Relaxed point defects in CdS (P6222)

Each is one defect in a periodic cell, named by the atoms that it adds and removes. Nearby atoms may have rearranged, and its site needn't be the most stable one. Unless it was free, the lattice is the bulk crystal's, which may come from another functional.

One interstitial H atom (Cd27HS27, charge +1), loosely relaxed in r2SCAN:
55
Lattice="0 0 9.5714 12.1121 0 0 6.056 10.4894 0" pbc="T T T"
Cd 4.088 3.451 0.013
Cd 8.042 3.489 0.005
Cd 6.056 6.983 0.01
Cd 10.075 6.995 0.015
S 3.113 1.668 1.591
S 7.086 1.724 1.598
S 11.133 1.738 1.567
S 13.116 5.149 1.624
S 5.07 5.225 1.592
S 9.097 5.236 1.597
S 11.141 8.716 1.595
S 15.135 8.708 1.595
S 7.041 8.752 1.598
Cd 13.281 2.618 2.78
Cd 9.074 8.642 3.089
Cd 5.114 1.78 3.231
Cd 9.142 1.78 3.164
Cd 7.084 5.224 3.196
Cd 11.098 5.336 3.225
Cd 15.232 5.449 3.183
Cd 5.034 8.715 3.183
Cd 13.136 8.805 3.2
H 0.991 0.315 4.361
S 3.994 3.522 4.739
S 8.079 3.469 4.777
S 12.096 3.506 4.801
S 6.04 6.962 4.778
S 10.049 7.022 4.815
S 14.113 7.028 4.798
S 12.092 10.481 4.817
S 16.177 10.478 4.758
S 8.214 10.366 4.91
Cd 7.101 1.715 6.389
Cd 11.119 1.68 6.363
Cd 2.991 1.929 6.432
Cd 5.053 5.203 6.388
Cd 9.087 5.193 6.37
Cd 13.165 5.234 6.367
Cd 11.167 8.688 6.421
Cd 15.18 8.746 6.385
Cd 7.149 8.51 6.468
S 11.115 5.327 7.922
S 5.067 1.741 7.951
S 9.116 1.764 7.975
S 13.106 1.768 7.967
S 3.04 5.193 7.984
S 7.075 5.249 7.97
S 5.074 8.735 7.981
S 13.175 8.734 7.993
S 9.134 8.768 8.017
Cd 11.856 3.5 9.458
Cd 1.94 0.01 9.559
Cd 14.173 6.946 9.564
Cd 12.11 10.478 9.561
Cd 16.128 10.471 9.566
